Relaxed structures: Cu2ZnGeS4

In Cu2ZnGeS4, one Ge atom in 4 was replaced by Ru or Pd. All runs used one cell of 32 atoms, in which the atoms and the lattice relaxed.

Cu2ZnGeS4 (I-4), relaxed in SOGGA11 (VASP):
{"group": "I-4", "cell": {"a": 5.342, "c": 10.565}, "sites": [["Cu", "2a", 0, 0, 0], ["Cu", "2d", 0, 0.5, 0.75], ["Ge", "2c", 0, 0.5, 0.25], ["S", "8g", 0.2408, 0.2508, 0.1279], ["Zn", "2b", 0, 0, 0.5]]}

Ru substituting for Ge in Cu2ZnGeS4 (I-4), 1 in 4, relaxed in r2SCAN (our DFT code):
{"group": "I-4", "cell": {"a": 7.491, "c": 21.028}, "sites": [["Cu", "4e", 0, 0, 0.2517], ["Cu", "4f", 0, 0.5, 0.5039], ["Cu", "8g", 0.2461, 0.7471, 0.6244], ["Ge", "2a", 0, 0, 0], ["Ge", "2c", 0, 0.5, 0.25], ["Ge", "2d", 0, 0.5, 0.75], ["Ru", "2b", 0, 0, 0.5], ["S", "8g", 0.0036, 0.2548, 0.3122], ["S", "8g", 0.004, 0.7546, 0.5614], ["S", "8g", 0.0044, 0.7529, 0.061], ["S", "8g", 0.0046, 0.2523, 0.8109], ["Zn", "8g", 0.2477, 0.7481, 0.8756]]}

Ru substituting for Ge in Cu2ZnGeS4 (I-4), 1 in 4, relaxed in PBEsol (our DFT code):
{"group": "I-4", "cell": {"a": 7.435, "c": 20.904}, "sites": [["Cu", "4e", 0, 0, 0.2514], ["Cu", "4f", 0, 0.5, 0.5035], ["Cu", "8g", 0.2473, 0.7476, 0.6243], ["Ge", "2a", 0, 0, 0], ["Ge", "2c", 0, 0.5, 0.25], ["Ge", "2d", 0, 0.5, 0.75], ["Ru", "2b", 0, 0, 0.5], ["S", "8g", 0.0047, 0.2515, 0.3126], ["S", "8g", 0.0052, 0.7495, 0.0613], ["S", "8g", 0.0053, 0.754, 0.5611], ["S", "8g", 0.0056, 0.2494, 0.8114], ["Zn", "8g", 0.2475, 0.2523, 0.6242]]}

Ru substituting for Ge in Cu2ZnGeS4 (I-4), 1 in 4, relaxed in SOGGA11 (VASP):
{"group": "I-4", "cell": {"a": 7.534, "c": 21.112}, "sites": [["Cu", "4e", 0, 0, 0.255], ["Cu", "4f", 0, 0.5, 0.5049], ["Cu", "8g", 0.2434, 0.2546, 0.8752], ["Ge", "2a", 0, 0, 0], ["Ge", "2c", 0, 0.5, 0.25], ["Ge", "2d", 0, 0.5, 0.75], ["Ru", "2b", 0, 0, 0.5], ["S", "8g", 0.0036, 0.2584, 0.3132], ["S", "8g", 0.0038, 0.7583, 0.5611], ["S", "8g", 0.004, 0.2507, 0.8092], ["S", "8g", 0.0068, 0.7526, 0.06], ["Zn", "8g", 0.2444, 0.7497, 0.8764]]}

Ru substituting for Ge in Cu2ZnGeS4 (I-4), 1 in 4, relaxed in r2SCAN+D3(BJ)-ATM (our DFT code):
{"group": "I-4", "cell": {"a": 7.461, "c": 20.947}, "sites": [["Cu", "4e", 0, 0, 0.2518], ["Cu", "4f", 0, 0.5, 0.5038], ["Cu", "8g", 0.2463, 0.7471, 0.6245], ["Ge", "2a", 0, 0, 0], ["Ge", "2c", 0, 0.5, 0.25], ["Ge", "2d", 0, 0.5, 0.75], ["Ru", "2b", 0, 0, 0.5], ["S", "8g", 0.0037, 0.2546, 0.3123], ["S", "8g", 0.0041, 0.7542, 0.5615], ["S", "8g", 0.0045, 0.7526, 0.0611], ["S", "8g", 0.0046, 0.2519, 0.8108], ["Zn", "8g", 0.2476, 0.7482, 0.8756]]}

Ru substituting for Ge in Cu2ZnGeS4 (I-4), 1 in 4, relaxed in HSE06 (our DFT code):
{"group": "I-4", "cell": {"a": 7.559, "c": 21.109}, "sites": [["Cu", "4e", 0, 0, 0.2512], ["Cu", "4f", 0, 0.5, 0.5031], ["Cu", "8g", 0.2464, 0.748, 0.6244], ["Ge", "2a", 0, 0, 0], ["Ge", "2c", 0, 0.5, 0.25], ["Ge", "2d", 0, 0.5, 0.75], ["Ru", "2b", 0, 0, 0.5], ["S", "8g", 0.002, 0.7586, 0.561], ["S", "8g", 0.0024, 0.2582, 0.3115], ["S", "8g", 0.0033, 0.7567, 0.0607], ["S", "8g", 0.0034, 0.2567, 0.8107], ["Zn", "8g", 0.2484, 0.7497, 0.8753]]}

Pd substituting for Ge in Cu2ZnGeS4 (I-4), 1 in 4, relaxed in r2SCAN (our DFT code):
{"group": "I-4", "cell": {"a": 7.553, "c": 20.807}, "sites": [["Cu", "4e", 0, 0, 0.2528], ["Cu", "4f", 0, 0.5, 0.5024], ["Cu", "8g", 0.245, 0.7454, 0.6248], ["Ge", "2a", 0, 0, 0], ["Ge", "2c", 0, 0.5, 0.25], ["Ge", "2d", 0, 0.5, 0.75], ["Pd", "2b", 0, 0, 0.5], ["S", "8g", 0.0026, 0.2555, 0.3132], ["S", "8g", 0.0037, 0.7548, 0.062], ["S", "8g", 0.0039, 0.2511, 0.81], ["S", "8g", 0.0071, 0.7425, 0.5612], ["Zn", "8g", 0.2428, 0.2546, 0.6229]]}

Pd substituting for Ge in Cu2ZnGeS4 (I-4), 1 in 4, relaxed in PBEsol (our DFT code):
{"group": "I-4", "cell": {"a": 7.491, "c": 20.697}, "sites": [["Cu", "4e", 0, 0, 0.2524], ["Cu", "4f", 0, 0.5, 0.5017], ["Cu", "8g", 0.2457, 0.2532, 0.8752], ["Ge", "2a", 0, 0, 0], ["Ge", "2c", 0, 0.5, 0.25], ["Ge", "2d", 0, 0.5, 0.75], ["Pd", "2b", 0, 0, 0.5], ["S", "8g", 0.0039, 0.252, 0.3136], ["S", "8g", 0.0044, 0.7511, 0.0622], ["S", "8g", 0.0046, 0.2482, 0.8106], ["S", "8g", 0.0086, 0.7428, 0.561], ["Zn", "8g", 0.2423, 0.2541, 0.6228]]}

Pd substituting for Ge in Cu2ZnGeS4 (I-4), 1 in 4, relaxed in r2SCAN+D3(BJ)-ATM (our DFT code):
{"group": "I-4", "cell": {"a": 7.524, "c": 20.715}, "sites": [["Cu", "4e", 0, 0, 0.2528], ["Cu", "4f", 0, 0.5, 0.502], ["Cu", "8g", 0.2453, 0.7454, 0.6249], ["Ge", "2a", 0, 0, 0], ["Ge", "2c", 0, 0.5, 0.25], ["Ge", "2d", 0, 0.5, 0.75], ["Pd", "2b", 0, 0, 0.5], ["S", "8g", 0.0027, 0.2553, 0.3133], ["S", "8g", 0.0037, 0.7545, 0.0621], ["S", "8g", 0.0038, 0.2507, 0.81], ["S", "8g", 0.0074, 0.7422, 0.5612], ["Zn", "8g", 0.2427, 0.2545, 0.6228]]}

Pd substituting for Ge in Cu2ZnGeS4 (I-4), 1 in 4, relaxed in HSE06 (our DFT code):
{"group": "I-4", "cell": {"a": 7.619, "c": 20.825}, "sites": [["Cu", "4e", 0, 0, 0.2522], ["Cu", "4f", 0, 0.5, 0.5005], ["Cu", "8g", 0.2412, 0.7467, 0.6245], ["Ge", "2a", 0, 0, 0], ["Ge", "2c", 0, 0.5, 0.25], ["Ge", "2d", 0, 0.5, 0.75], ["Pd", "2b", 0, 0, 0.5], ["S", "8g", 0.0007, 0.2587, 0.3127], ["S", "8g", 0.0033, 0.7598, 0.0622], ["S", "8g", 0.0034, 0.2561, 0.81], ["S", "8g", 0.005, 0.743, 0.559], ["Zn", "8g", 0.2433, 0.2551, 0.6229]]}
